Relaxed structures from a DFT study of a free-standing (-111) film of 6 cation layers cut from monoclinic (P21/c) ZrO2; 2×1 cell, bare

They can include metastable forms, forms that only their symmetry keeps from distorting, and reference structures, such as a clean host or a free molecule. Many lattices were held, and may come from another functional. Learned potentials proposed many of the starting structures, and made any amorphous part.

A film (96 O and 48 Zr atoms), relaxed in r2SCAN+rVV10:
144
Lattice="13.5194 0 0 3.2553 6.5656 0 0 0 32.3" pbc="T T F"
O 8.56 4.398 7.001
O 15.32 4.398 7.001
O 5.573 3.529 7.437
O 12.332 3.529 7.437
O 0.299 0.172 7.54
O 7.058 0.172 7.54
O 3.402 2.358 7.904
O 10.162 2.358 7.904
Zr 3.57 4.486 7.886
Zr 10.329 4.486 7.886
Zr 5.415 1.575 8.157
Zr 12.175 1.575 8.157
O 7.292 6.544 8.168
O 14.052 6.544 8.168
Zr 2.084 0.865 8.437
Zr 8.844 0.865 8.437
Zr 7.188 4.477 8.427
Zr 13.948 4.477 8.427
O 7.38 2.314 8.95
O 14.14 2.314 8.95
O 5.182 5.438 9.147
O 11.941 5.438 9.147
O 2.381 4.582 9.498
O 9.141 4.582 9.498
O 5.161 1.877 10.128
O 11.92 1.877 10.128
O 2.372 1.141 10.515
O 9.131 1.141 10.515
O 6.932 4.267 10.734
O 13.692 4.267 10.734
Zr 7.14 2.073 11.065
Zr 13.9 2.073 11.065
O 0.182 0.017 11.191
O 6.942 0.017 11.191
Zr 5.409 5.644 11.293
Zr 12.169 5.644 11.293
Zr 8.886 5.017 11.489
Zr 15.646 5.017 11.489
O 4.096 4.101 11.632
O 10.855 4.101 11.632
Zr 3.875 2.072 11.762
Zr 10.635 2.072 11.762
O 7.377 6.435 12.068
O 14.136 6.435 12.068
O 1.902 2.977 12.273
O 8.662 2.977 12.273
O 5.825 2.191 12.641
O 12.585 2.191 12.641
O 5.186 6.102 13.32
O 11.946 6.102 13.32
O 9.127 5.279 13.699
O 15.886 5.279 13.699
O 3.645 1.849 13.905
O 10.405 1.849 13.905
Zr 7.139 6.199 14.22
Zr 13.898 6.199 14.22
O 6.934 4.158 14.343
O 13.694 4.158 14.343
Zr 2.137 3.264 14.492
Zr 8.897 3.264 14.492
Zr 5.624 2.598 14.656
Zr 12.384 2.598 14.656
O 7.589 1.701 14.791
O 14.349 1.701 14.791
Zr 3.881 6.223 14.9
Zr 10.641 6.223 14.9
O 4.119 4.013 15.238
O 10.879 4.013 15.238
O 5.396 0.579 15.431
O 12.156 0.579 15.431
O 5.84 6.324 15.813
O 12.6 6.324 15.813
O 1.924 3.698 16.488
O 8.683 3.698 16.488
O 5.873 2.876 16.87
O 12.632 2.876 16.87
O 3.645 6.008 17.062
O 10.405 6.008 17.062
Zr 3.882 3.799 17.4
Zr 10.642 3.799 17.4
O 3.68 1.754 17.51
O 10.44 1.754 17.51
Zr 5.645 0.857 17.645
Zr 12.404 0.857 17.645
Zr 2.374 0.19 17.808
Zr 9.133 0.19 17.808
O 7.59 5.863 17.957
O 14.35 5.863 17.957
Zr 7.385 3.822 18.081
Zr 14.144 3.822 18.081
O 0.865 1.606 18.396
O 7.624 1.606 18.396
O 5.397 4.742 18.602
O 12.157 4.742 18.602
O 2.578 3.919 18.981
O 9.337 3.919 18.981
O 5.444 1.264 19.661
O 12.204 1.264 19.661
O 2.607 0.479 20.028
O 9.367 0.479 20.028
O 7.147 3.586 20.233
O 13.907 3.586 20.233
Zr 7.395 1.384 20.539
Zr 14.154 1.384 20.539
O 3.668 5.92 20.668
O 10.428 5.92 20.668
Zr 5.636 5.003 20.812
Zr 12.396 5.004 20.812
Zr 2.355 4.377 21.008
Zr 9.114 4.377 21.008
O 4.326 3.438 21.111
O 11.086 3.438 21.111
Zr 4.129 1.382 21.237
Zr 10.889 1.382 21.237
O 7.591 5.754 21.567
O 14.351 5.754 21.567
O 2.137 2.315 21.786
O 8.897 2.315 21.786
O 6.109 1.579 22.174
O 12.868 1.579 22.174
O 5.381 5.444 22.802
O 12.141 5.444 22.802
O 2.582 4.586 23.154
O 9.342 4.586 23.154
O 3.889 1.144 23.351
O 10.648 1.144 23.351
Zr 2.423 2.593 23.865
Zr 9.182 2.593 23.865
Zr 7.336 5.548 23.872
Zr 14.096 5.548 23.872
Zr 5.853 1.883 24.145
Zr 12.612 1.883 24.145
O 7.23 3.48 24.13
O 13.99 3.48 24.13
O 1.106 1.101 24.401
O 7.865 1.101 24.401
Zr 4.195 5.536 24.415
Zr 10.955 5.536 24.415
O 4.209 3.286 24.761
O 10.968 3.286 24.761
O 8.951 6.493 24.864
O 15.711 6.493 24.864
O 5.964 5.625 25.299
O 12.724 5.625 25.299
